Relaxed structures: I-42d ZnGeP2(100) on Cmcm Ta3N5(110)

1 cell of ZnGeP2(100) on 1 of Ta3N5(110), with [010] along [1-10]; the film is strained by +0.8% and −3.8% in the plane and +1.7% along its normal. The learned potential PET-MAD placed the film on the substrate, for up to three pairs of terminations. DFT then relaxed up to 6 Å on each side of the interface, with the rest of the substrate held and the rest of the film rigid, and the same atoms of each slab alone.

The interface (18 Ge, 70 N, 36 P, 42 Ta and 18 Zn atoms), relaxed in r2SCAN+rVV10:
184
Lattice="5.4743 0 0 0 10.272 0 0 0 64" pbc="T T F"
N 0.017 5.902 7.041
N 0.022 9.509 7.043
N 0.725 2.568 7.344
Ta 0.86 7.705 7.577
Ta 1.366 0.642 7.762
Ta 1.364 4.5 7.761
N 2.422 6.398 7.884
N 2.427 9.009 7.879
N 3.302 1.212 8.244
N 3.303 3.927 8.239
Ta 4.069 5.758 8.52
Ta 4.071 9.65 8.522
Ta 4.644 2.568 8.797
N 5.16 7.705 9.068
N 0.367 0.751 9.33
N 0.366 4.384 9.329
N 3.914 5.898 10.635
N 3.913 9.512 10.634
N 4.569 2.568 10.89
Ta 4.955 7.702 11.094
Ta 0.092 0.607 11.322
Ta 0.092 4.526 11.322
N 0.919 6.36 11.675
N 0.922 9.046 11.675
N 1.83 1.224 11.942
N 1.83 3.912 11.942
Ta 2.659 5.753 12.256
Ta 2.659 9.655 12.256
Ta 3.265 2.568 12.485
N 3.649 7.704 12.63
N 4.333 0.757 12.889
N 4.333 4.379 12.889
N 2.53 5.893 14.278
N 2.53 9.515 14.278
N 3.214 2.568 14.537
Ta 3.597 7.704 14.682
Ta 4.203 0.617 14.911
Ta 4.203 4.519 14.911
N 5.033 6.36 15.225
N 5.033 9.048 15.225
N 0.459 1.224 15.566
N 0.459 3.912 15.566
Ta 1.289 5.753 15.88
Ta 1.289 9.655 15.88
Ta 1.895 2.568 16.109
N 2.278 7.704 16.254
N 2.962 0.757 16.512
N 2.962 4.379 16.512
N 1.159 5.893 17.901
N 1.159 9.515 17.901
N 1.843 2.568 18.16
Ta 2.226 7.704 18.305
Ta 2.832 0.617 18.534
Ta 2.832 4.519 18.534
N 3.662 6.36 18.848
N 3.662 9.048 18.848
N 4.563 1.224 19.189
N 4.563 3.912 19.189
Ta 5.392 5.753 19.503
Ta 5.392 9.655 19.503
Ta 0.524 2.568 19.732
N 0.907 7.704 19.877
N 1.591 0.757 20.136
N 1.591 4.379 20.136
N 5.263 5.893 21.525
N 5.263 9.515 21.525
N 0.472 2.568 21.784
Ta 0.856 7.704 21.929
Ta 1.462 0.617 22.158
Ta 1.462 4.519 22.158
N 2.291 6.36 22.472
N 2.291 9.048 22.472
N 3.192 1.224 22.812
N 3.192 3.912 22.812
Ta 4.021 5.753 23.126
Ta 4.021 9.655 23.126
Ta 4.627 2.568 23.355
N 5.011 7.704 23.501
N 0.221 0.757 23.759
N 0.221 4.379 23.759
N 3.892 5.893 25.148
N 3.892 9.515 25.148
N 4.576 2.568 25.407
Ta 4.959 7.704 25.552
Ta 0.091 0.617 25.781
Ta 0.091 4.519 25.781
N 0.918 6.357 26.085
N 0.921 9.05 26.087
N 1.825 1.228 26.425
N 1.818 3.903 26.427
Ta 2.645 5.737 26.735
Ta 2.647 9.671 26.732
Ta 3.271 2.572 26.985
N 3.626 7.701 27.123
N 4.334 0.776 27.393
N 4.319 4.365 27.383
N 2.471 5.859 28.735
N 2.471 9.545 28.739
N 3.172 2.559 29.069
Ta 3.541 7.691 29.157
Ta 4.278 0.612 29.43
Ta 4.233 4.536 29.423
N 5.029 9.043 29.642
N 4.955 6.358 29.837
N 0.5 3.884 29.989
N 0.433 1.234 30.251
Ta 1.346 9.533 30.325
Ta 1.357 5.761 30.369
Ta 1.971 2.644 30.622
N 2.064 7.681 30.591
N 2.955 0.6 31.001
N 2.952 4.507 31
Zn 3.951 5.785 32.346
Ge 3.904 0.862 32.57
P 0.508 4.926 33.031
P 0.273 9.85 33.064
P 2.693 2.622 33.174
P 2.896 7.626 33.304
Zn 1.546 0.999 34.531
Zn 4.379 3.763 34.471
Ge 1.561 6.26 34.605
Ge 4.433 8.647 34.653
P 0.228 2.383 35.91
P 2.969 4.97 35.933
P 3.061 10.069 35.902
P 0.293 7.482 36.067
Ge 4.362 1.098 37.306
Ge 1.636 3.654 37.288
Zn 1.679 8.831 37.339
Zn 4.33 6.201 37.355
P 2.998 2.373 38.667
P 0.286 4.943 38.697
P 2.996 7.509 38.727
P 0.234 10.075 38.698
Zn 1.627 1.092 40.076
Zn 4.366 3.656 40.076
Ge 1.629 6.224 40.077
Ge 4.364 8.794 40.077
P 0.261 7.509 41.428
P 0.258 2.373 41.488
P 2.972 4.939 41.459
P 3.023 10.079 41.458
Ge 4.366 1.088 42.838
Ge 1.627 3.658 42.837
Zn 4.364 6.228 42.837
Zn 1.629 8.792 42.837
P 2.998 2.373 44.189
P 0.286 4.943 44.218
P 2.996 7.509 44.249
P 0.234 10.075 44.219
Zn 1.627 1.092 45.597
Zn 4.366 3.656 45.597
Ge 1.629 6.224 45.599
Ge 4.364 8.794 45.598
P 0.261 7.509 46.95
P 0.258 2.373 47.01
P 2.972 4.939 46.98
P 3.023 10.079 46.979
Ge 4.366 1.088 48.36
Ge 1.627 3.658 48.359
Zn 4.364 6.228 48.358
Zn 1.629 8.792 48.358
P 2.998 2.373 49.711
P 0.286 4.943 49.74
P 0.234 10.075 49.741
P 2.996 7.509 49.771
Zn 1.571 1.137 51.078
Ge 1.661 6.201 51.133
Ge 4.374 8.779 51.124
Zn 4.34 3.686 51.15
P 2.951 10.101 52.384
P 0.247 2.385 52.526
P 0.309 7.494 52.47
P 2.987 4.965 52.594
Ge 4.277 1.081 53.778
Zn 1.711 8.796 53.889
Ge 1.567 3.667 53.961
Zn 4.53 6.176 53.971
P 5.25 9.653 55.086
P 3.603 8.124 55.195
P 2.8 2.11 55.287
P 0.553 5.108 55.47
Zn 4.39 3.646 55.658
Ge 3.864 9.534 56.985

The strained slab of I-42d ZnGeP2(100) alone (18 Ge, 36 P and 18 Zn atoms), relaxed in r2SCAN+rVV10:
72
Lattice="5.4743 0 0 0 10.272 0 0 0 40.32" pbc="T T F"
Ge 3.721 0.256 7.435
Zn 4.356 6.187 8.685
P 0.525 4.73 8.903
P 2.767 7.718 9.096
P 3.585 1.73 9.184
P 5.201 0.219 9.297
Zn 4.494 3.707 10.43
Ge 1.518 6.184 10.419
Zn 1.681 1.066 10.512
Ge 4.241 8.763 10.589
P 2.938 4.896 11.785
P 0.2 7.463 11.85
P 0.268 2.365 11.903
P 2.923 10.011 11.984
Zn 4.302 6.163 13.234
Ge 4.339 1.065 13.256
Ge 1.624 3.649 13.252
Zn 1.533 8.705 13.3
P 2.964 2.34 14.607
P 0.252 4.91 14.637
P 0.201 10.042 14.638
P 2.962 7.476 14.667
Zn 1.594 1.059 16.016
Zn 4.332 3.623 16.016
Ge 1.595 6.191 16.017
Ge 4.33 8.761 16.017
P 0.225 2.34 17.428
P 2.938 4.906 17.399
P 0.227 7.476 17.368
P 2.989 10.046 17.398
Ge 4.332 1.055 18.778
Ge 1.593 3.625 18.778
Zn 4.331 6.195 18.777
Zn 1.595 8.759 18.777
P 2.964 2.34 20.129
P 0.252 4.91 20.159
P 2.962 7.476 20.189
P 0.201 10.042 20.16
Zn 1.594 1.059 21.538
Zn 4.332 3.623 21.538
Ge 1.595 6.191 21.539
Ge 4.33 8.761 21.538
P 0.225 2.34 22.95
P 2.938 4.906 22.92
P 0.227 7.476 22.89
P 2.989 10.046 22.919
Ge 4.332 1.055 24.3
Ge 1.593 3.625 24.299
Zn 4.331 6.195 24.298
Zn 1.595 8.759 24.298
P 2.964 2.34 25.651
P 0.252 4.91 25.68
P 2.962 7.476 25.711
P 0.201 10.042 25.681
Zn 1.537 1.104 27.018
Zn 4.306 3.653 27.09
Ge 1.628 6.168 27.074
Ge 4.34 8.746 27.064
P 2.918 10.068 28.325
P 0.276 7.461 28.41
P 0.213 2.352 28.466
P 2.954 4.932 28.535
Ge 4.243 1.048 29.718
Zn 1.677 8.762 29.829
Ge 1.533 3.633 29.901
Zn 4.497 6.142 29.911
P 5.217 9.62 31.026
P 3.57 8.091 31.135
P 2.766 2.077 31.227
P 0.519 5.074 31.41
Zn 4.357 3.613 31.598
Ge 3.83 9.501 32.925

The interface (18 Ge, 70 N, 36 P, 42 Ta and 18 Zn atoms), relaxed in r2SCAN+rVV10:
184
Lattice="5.4743 0 0 0 10.272 0 0 0 64" pbc="T T F"
N 0.017 5.902 7.129
N 0.022 9.509 7.131
N 0.725 2.568 7.432
Ta 0.86 7.705 7.665
Ta 1.366 0.642 7.85
Ta 1.364 4.5 7.85
N 2.422 6.398 7.972
N 2.427 9.009 7.967
N 3.302 1.212 8.332
N 3.303 3.927 8.327
Ta 4.069 5.758 8.608
Ta 4.071 9.65 8.61
Ta 4.644 2.568 8.885
N 5.16 7.705 9.156
N 0.367 0.751 9.418
N 0.366 4.384 9.417
N 3.914 5.898 10.723
N 3.913 9.512 10.722
N 4.569 2.568 10.979
Ta 4.955 7.702 11.182
Ta 0.092 0.607 11.41
Ta 0.092 4.526 11.41
N 0.919 6.36 11.763
N 0.922 9.046 11.764
N 1.83 1.224 12.03
N 1.83 3.912 12.03
Ta 2.659 5.753 12.344
Ta 2.659 9.655 12.344
Ta 3.265 2.568 12.573
N 3.649 7.704 12.719
N 4.333 0.757 12.977
N 4.333 4.379 12.977
N 2.53 5.893 14.366
N 2.53 9.515 14.366
N 3.214 2.568 14.625
Ta 3.597 7.704 14.77
Ta 4.203 0.617 14.999
Ta 4.203 4.519 14.999
N 5.033 6.36 15.313
N 5.033 9.048 15.313
N 0.459 1.224 15.654
N 0.459 3.912 15.654
Ta 1.289 5.753 15.968
Ta 1.289 9.655 15.968
Ta 1.895 2.568 16.197
N 2.278 7.704 16.342
N 2.962 0.757 16.601
N 2.962 4.379 16.601
N 1.159 5.893 17.989
N 1.159 9.515 17.989
N 1.843 2.568 18.248
Ta 2.226 7.704 18.393
Ta 2.832 0.617 18.622
Ta 2.832 4.519 18.622
N 3.662 6.36 18.936
N 3.662 9.048 18.936
N 4.563 1.224 19.277
N 4.563 3.912 19.277
Ta 5.392 5.753 19.591
Ta 5.392 9.655 19.591
Ta 0.524 2.568 19.82
N 0.907 7.704 19.965
N 1.591 0.757 20.224
N 1.591 4.379 20.224
N 5.263 5.893 21.613
N 5.263 9.515 21.613
N 0.472 2.568 21.872
Ta 0.856 7.704 22.017
Ta 1.462 0.617 22.246
Ta 1.462 4.519 22.246
N 2.291 6.36 22.56
N 2.291 9.048 22.56
N 3.192 1.224 22.901
N 3.192 3.912 22.901
Ta 4.021 5.753 23.214
Ta 4.021 9.655 23.214
Ta 4.627 2.568 23.444
N 5.011 7.704 23.589
N 0.221 0.757 23.847
N 0.221 4.379 23.847
N 3.892 5.893 25.236
N 3.892 9.515 25.236
N 4.576 2.568 25.495
Ta 4.959 7.704 25.64
Ta 0.091 0.617 25.869
Ta 0.091 4.519 25.869
N 0.917 6.363 26.211
N 0.915 9.051 26.179
N 1.819 1.232 26.489
N 1.817 3.918 26.52
Ta 2.66 5.748 26.841
Ta 2.652 9.665 26.816
Ta 3.255 2.556 27.04
N 3.589 7.718 27.194
N 4.314 4.365 27.441
N 4.315 0.75 27.487
N 2.452 9.563 28.844
N 2.627 5.84 28.916
N 3.213 2.585 29.078
Ta 3.589 7.752 29.248
Ta 4.159 0.628 29.547
Ta 4.215 4.471 29.452
N 5.137 6.461 29.492
N 4.996 9.09 29.819
N 0.619 3.919 29.898
N 0.381 1.28 30.234
Ta 1.175 5.815 30.329
Ta 1.306 9.768 30.425
Ta 1.913 2.585 30.648
N 2.253 7.82 30.794
N 2.859 0.766 31.166
N 3.236 4.084 31.258
P 4.473 4.841 32.166
P 1.588 7.289 32.277
Zn 3.696 0.47 33.031
Ge 0.633 3.284 33.11
Zn 0.171 8.988 33.182
Ge 3.142 6.126 33.553
P 4.603 2.139 34.483
P 1.895 9.951 34.556
P 1.724 4.701 34.661
P 4.581 7.475 34.702
Ge 0.484 0.929 35.93
Zn 3.211 3.415 35.944
Zn 0.436 6.072 36.042
Ge 3.163 8.702 36.036
P 4.593 9.949 37.341
P 1.791 2.194 37.36
P 4.532 4.749 37.382
P 1.848 7.357 37.38
Zn 3.187 0.923 38.742
Ge 0.45 3.491 38.744
Ge 3.189 6.061 38.743
Zn 0.451 8.631 38.742
P 4.581 2.206 40.125
P 1.818 4.776 40.095
P 4.53 7.346 40.124
P 1.82 9.912 40.155
Ge 0.452 0.925 41.504
Zn 3.188 3.495 41.503
Zn 0.45 6.059 41.503
Ge 3.187 8.627 41.505
P 1.793 2.21 42.885
P 4.557 4.776 42.916
P 1.844 7.342 42.886
P 4.555 9.913 42.856
Zn 3.187 0.923 44.264
Ge 0.45 3.491 44.266
Ge 3.189 6.061 44.265
Zn 0.451 8.631 44.264
P 4.581 2.206 45.647
P 1.818 4.776 45.617
P 4.53 7.346 45.646
P 1.82 9.912 45.676
Ge 0.452 0.925 47.026
Zn 3.188 3.495 47.025
Zn 0.45 6.059 47.025
Ge 3.187 8.627 47.027
P 1.793 2.21 48.407
P 4.557 4.776 48.437
P 1.844 7.342 48.408
P 4.555 9.913 48.378
Zn 3.187 0.923 49.786
Ge 0.45 3.491 49.788
Ge 3.189 6.061 49.787
Zn 0.451 8.631 49.786
P 1.78 4.801 51.12
P 4.608 2.152 51.175
P 4.546 7.372 51.166
P 1.831 9.911 51.189
Zn 3.106 3.451 52.438
Ge 3.204 8.664 52.548
Ge 0.524 0.898 52.595
Zn 0.478 6.118 52.586
P 4.438 4.762 53.74
P 1.721 2.306 53.99
P 1.956 7.38 53.976
P 4.58 9.92 53.978
Zn 3.703 1.607 54.965
Zn 0.146 8.153 55.147
Ge 0.006 3.358 55.249
Ge 3.132 5.859 55.315
P 1.083 5.016 56.644
P 4.962 6.601 56.736

The strained slab of I-42d ZnGeP2(100) alone (18 Ge, 36 P and 18 Zn atoms), relaxed in r2SCAN+rVV10:
72
Lattice="5.4743 0 0 0 10.272 0 0 0 38.4" pbc="T T F"
P 1.129 6.581 6.745
P 4.999 5.008 6.837
Ge 0.608 3.332 8.219
Ge 2.969 5.853 8.165
Zn 0.495 8.129 8.346
Zn 2.389 1.59 8.494
P 4.377 2.277 9.466
P 4.157 7.349 9.503
P 1.526 9.902 9.48
P 1.667 4.725 9.719
Ge 0.098 0.871 10.868
Zn 0.166 6.08 10.879
Ge 2.905 8.652 10.912
Zn 3.007 3.417 11.028
P 1.49 2.13 12.283
P 4.324 4.78 12.341
P 1.562 7.351 12.291
P 4.272 9.892 12.276
Zn 2.919 0.904 13.677
Ge 0.182 3.473 13.678
Ge 2.921 6.043 13.678
Zn 0.183 8.613 13.677
P 1.55 4.758 15.029
P 4.313 2.188 15.06
P 4.262 7.328 15.059
P 1.552 9.894 15.089
Ge 0.184 0.907 16.439
Zn 2.92 3.477 16.438
Zn 0.182 6.04 16.438
Ge 2.919 8.609 16.439
P 1.525 2.192 17.82
P 4.289 4.758 17.85
P 1.576 7.324 17.82
P 4.287 9.894 17.79
Zn 2.919 0.904 19.199
Ge 0.182 3.473 19.2
Ge 2.921 6.043 19.2
Zn 0.183 8.613 19.199
P 4.313 2.188 20.581
P 1.55 4.758 20.551
P 4.262 7.328 20.581
P 1.552 9.894 20.611
Ge 0.184 0.907 21.96
Zn 2.92 3.477 21.96
Zn 0.182 6.04 21.96
Ge 2.919 8.609 21.961
P 1.525 2.192 23.341
P 1.576 7.324 23.342
P 4.287 9.894 23.312
P 4.289 4.758 23.372
Zn 2.919 0.904 24.72
Ge 0.182 3.473 24.722
Ge 2.921 6.043 24.721
Zn 0.183 8.613 24.72
P 4.34 2.134 26.109
P 1.512 4.783 26.055
P 4.278 7.354 26.1
P 1.563 9.893 26.123
Zn 2.838 3.433 27.372
Ge 0.257 0.88 27.529
Zn 0.21 6.1 27.52
Ge 2.936 8.646 27.482
P 4.17 4.744 28.674
P 1.453 2.288 28.924
P 1.688 7.362 28.91
P 4.312 9.902 28.912
Zn 3.435 1.588 29.899
Zn 5.353 8.135 30.082
Ge 5.212 3.34 30.183
Ge 2.864 5.841 30.249
P 0.815 4.998 31.578
P 4.694 6.583 31.67
